Relaxed surfaces of LaAlO3 (Pm-3m)

Miller indices refer to the conventional cell with roughly a = 3.8 Å. A slab's termination, or an adsorbate's site, needn't be the most stable one. Unless it was free, the lattice is the bulk crystal's, which may come from another functional.

A (110) slab (12 Al, 12 La and 36 O atoms), relaxed in r2SCAN with the first 24 atoms held:
60
Lattice="5.3559 0 0 0 7.5744 0 0 0 31.7078" pbc="T T F"
O 1.339 1.894 13.176
O 4.017 1.894 13.176
O 1.339 5.681 13.176
O 4.017 5.681 13.176
La 0 0 14.515
O 2.678 0 14.515
Al 2.678 1.894 14.515
La 0 3.787 14.515
O 2.678 3.787 14.515
Al 2.678 5.681 14.515
O 1.339 1.894 15.854
O 4.017 1.894 15.854
O 1.339 5.681 15.854
O 4.017 5.681 15.854
O 0 0 17.193
La 2.678 0 17.193
Al 0 1.894 17.193
O 0 3.787 17.193
La 2.678 3.787 17.193
Al 0 5.681 17.193
O 1.339 1.894 18.532
O 4.017 1.894 18.532
O 1.339 5.681 18.532
O 4.017 5.681 18.532
O 0.985 1.894 8.116
O 4.371 5.681 8.116
La 0 0 9.073
O 2.678 0 9.084
La 0 3.787 9.073
O 2.678 3.787 9.084
Al 2.45 1.894 9.204
Al 2.906 5.681 9.204
O 4.092 1.894 10.272
O 1.264 5.681 10.272
O 1.462 1.894 10.684
O 3.894 5.681 10.684
O 0 0 11.815
La 2.678 0 11.841
Al 0.02 1.894 11.826
O 0 3.787 11.815
La 2.678 3.787 11.841
Al 5.336 5.681 11.826
La 0 0 19.867
O 2.678 0 19.893
Al 2.698 1.894 19.882
La 0 3.787 19.867
O 2.678 3.787 19.893
Al 2.658 5.681 19.882
O 4.14 1.894 21.024
O 1.216 5.681 21.024
O 1.414 1.894 21.436
O 3.942 5.681 21.436
Al 5.128 1.894 22.503
Al 0.228 5.681 22.503
O 0 0 22.623
La 2.678 0 22.635
O 0 3.787 22.623
La 2.678 3.787 22.635
O 3.663 1.894 23.592
O 1.693 5.681 23.592

A (110) slab (6 Al, 6 La and 18 O atoms), relaxed in r2SCAN with the first 10 atoms held:
30
Lattice="3.7872 0 0 0 5.3559 0 0 0 30.3688" pbc="T T F"
La 0 0 13.176
O 0 2.678 13.176
Al 1.894 2.678 13.176
O 1.894 1.339 14.515
O 1.894 4.017 14.515
O 0 0 15.854
Al 1.894 0 15.854
La 0 2.678 15.854
O 1.894 1.339 17.193
O 1.894 4.017 17.193
Al 1.894 2.678 7.839
La 0 0 7.876
O 0 2.678 7.882
O 1.894 1.289 9.043
O 1.894 4.067 9.043
O 0 0 10.392
Al 1.894 0 10.463
La 0 2.678 10.551
O 1.894 1.362 11.735
O 1.894 3.994 11.735
O 0 2.678 18.425
Al 1.894 2.678 18.581
La 0 0 18.655
O 1.894 1.314 19.835
O 1.894 4.042 19.835
O 0 0 21.121
Al 1.894 0 21.255
La 0 2.678 21.779
O 1.894 1.371 22.463
O 1.894 3.985 22.463

A (211) slab (7 Al, 7 La and 21 O atoms), relaxed in r2SCAN:
35
Lattice="5.3559 0 0 0 6.5597 0 0 0 26.4629" pbc="T T F"
O 0.103 0.042 7.573
La 5.342 2.015 8.537
O 2.901 1.88 8.741
Al 0.072 5.396 8.78
O 1.401 4.358 9.259
O 4.089 4.382 9.281
Al 2.75 3.255 10.009
O 0.043 0.005 10.171
La 2.74 0.022 10.191
O 1.393 2.192 10.881
O 4.112 2.236 10.992
O 2.727 4.39 11.638
Al 0.079 1.11 11.701
La 0.075 4.3 11.704
O 1.421 0.011 12.455
O 4.087 0.021 12.485
O 0.138 2.187 13.231
La 2.76 2.187 13.231
Al 2.748 5.466 13.231
O 1.421 4.362 14.008
O 4.087 4.352 13.978
La 0.075 0.073 14.759
Al 0.079 3.263 14.762
O 2.727 6.543 14.825
O 4.112 2.137 15.471
O 1.393 2.181 15.582
O 0.043 4.368 16.292
La 2.74 4.351 16.272
Al 2.75 1.118 16.454
O 1.401 0.015 17.204
O 4.089 6.551 17.182
O 2.901 2.493 17.722
Al 0.072 5.537 17.683
La 5.342 2.359 17.926
O 0.103 4.331 18.89

A (210) slab (14 Al, 14 La and 42 O atoms), relaxed in r2SCAN:
70
Lattice="7.5744 0 0 0 8.4685 0 0 0 27.4959" pbc="T T F"
O 6.77 2.094 7.571
La 7.44 8.442 7.964
O 1.697 4.145 8.087
O 1.759 6.853 8.628
O 3.901 2.715 8.721
O 5.859 6.645 8.671
Al 5.593 2.349 8.796
Al 2.158 2.662 8.85
La 3.62 5.488 9.082
O 1.611 1.005 9.255
La 0.114 5.141 9.49
O 5.8 0.813 9.63
O 6.006 3.417 10.187
O 3.778 7.643 10.315
Al 1.918 7.699 10.267
Al 5.663 7.585 10.355
O 1.842 3.218 10.513
O 0.038 7.648 10.464
O 1.982 5.894 11.109
La 0.046 1.68 11.322
La 3.852 1.672 11.305
O 5.669 5.952 11.276
O 1.998 0.083 11.994
O 3.86 4.146 12.036
Al 5.735 4.247 12.011
Al 1.951 4.231 12.052
O 0.042 4.296 12.085
O 5.618 8.463 12.058
O 5.746 2.511 12.848
La 3.83 6.717 12.837
La 0.024 6.734 12.882
O 1.914 2.579 12.999
O 0.036 0.785 13.699
Al 5.717 0.817 13.733
O 1.953 5.145 13.708
Al 1.93 0.876 13.763
O 3.823 0.908 13.796
O 5.74 5.017 13.788
O 5.702 7.583 14.497
La 3.811 3.428 14.614
O 1.959 7.651 14.648
La 0.043 3.445 14.659
O 1.831 1.699 15.438
O 3.829 5.866 15.411
Al 5.739 5.931 15.444
O 5.786 1.61 15.502
Al 1.947 5.915 15.485
O 0.073 6.016 15.459
La 0.064 0.022 16.191
La 3.833 0.014 16.174
O 1.882 4.21 16.22
O 5.77 4.269 16.387
O 3.825 2.515 17.032
O 5.63 6.944 16.982
Al 1.876 2.577 17.141
Al 5.705 2.463 17.229
O 7.566 2.519 17.181
O 2.219 6.745 17.309
O 2.013 0.88 17.866
La 3.901 5.021 18.006
O 5.398 0.688 18.241
La 7.408 4.675 18.414
Al 5.945 7.5 18.646
Al 1.806 7.813 18.7
O 2.072 3.518 18.825
O 0.114 7.447 18.775
O 5.547 3.31 18.868
O 5.484 6.017 19.409
La 3.653 1.72 19.532
O 2.983 8.068 19.925

A (310) slab (18 Al, 18 La and 54 O atoms), relaxed in r2SCAN with the first 34 atoms held:
90
Lattice="7.5744 0 0 0 11.9763 0 0 0 26.4186" pbc="T T F"
O 1.894 5.389 11.413
O 5.681 5.389 11.413
O 1.894 11.377 11.413
O 5.681 11.377 11.413
O 0 3.593 12.012
Al 1.894 3.593 12.012
O 3.787 3.593 12.012
Al 5.681 3.593 12.012
La 0 9.581 12.012
La 3.787 9.581 12.012
O 1.894 1.796 12.611
O 5.681 1.796 12.611
O 1.894 7.785 12.611
O 5.681 7.785 12.611
O 0 0 13.209
Al 1.894 0 13.209
O 3.787 0 13.209
Al 5.681 0 13.209
La 0 5.988 13.209
La 3.787 5.988 13.209
O 1.894 4.192 13.808
O 5.681 4.192 13.808
O 1.894 10.18 13.808
O 5.681 10.18 13.808
La 0 2.395 14.407
La 3.787 2.395 14.407
O 0 8.383 14.407
Al 1.894 8.383 14.407
O 3.787 8.383 14.407
Al 5.681 8.383 14.407
O 1.894 0.599 15.006
O 5.681 0.599 15.006
O 1.894 6.587 15.006
O 5.681 6.587 15.006
O 1.894 9.696 7.887
O 1.894 4.18 8.107
O 3.937 2.531 8.353
O 7.424 2.531 8.353
Al 1.894 2.429 8.494
Al 5.681 2.172 8.619
La 0.143 8.396 8.603
La 3.644 8.396 8.603
O 5.681 6.457 8.915
O 1.894 0.67 9.014
O 1.894 6.797 8.978
O 5.681 0.529 9.122
Al 1.894 10.832 9.403
La 0.078 4.747 9.513
La 3.71 4.747 9.513
O 3.819 10.655 9.58
O 7.542 10.655 9.58
Al 5.681 10.842 9.727
O 5.681 8.967 9.99
O 5.681 3.081 10.178
O 1.894 2.903 10.281
O 1.894 9.011 10.345
Al 5.681 7.097 10.746
La 0.062 1.156 10.787
La 3.726 1.156 10.787
O 3.799 7.218 10.798
O 7.563 7.218 10.798
Al 1.894 7.189 10.853
O 0.011 4.759 15.621
O 3.776 4.759 15.621
Al 5.681 4.787 15.565
La 3.849 10.82 15.632
La 7.513 10.82 15.632
Al 1.894 4.879 15.673
O 5.681 2.965 16.074
O 5.681 9.074 16.137
O 1.894 8.895 16.24
O 1.894 3.009 16.429
Al 1.894 1.135 16.691
O 0.032 1.321 16.839
O 3.755 1.321 16.839
La 3.865 7.23 16.906
La 7.497 7.23 16.906
Al 5.681 1.144 17.016
O 1.894 11.448 17.296
O 5.681 5.18 17.441
O 5.681 11.307 17.405
O 1.894 5.519 17.503
La 3.931 3.58 17.816
La 7.431 3.58 17.816
Al 1.894 9.804 17.8
Al 5.681 9.547 17.925
O 0.15 9.445 18.065
O 3.637 9.445 18.065
O 5.681 7.796 18.312
O 5.681 2.28 18.532
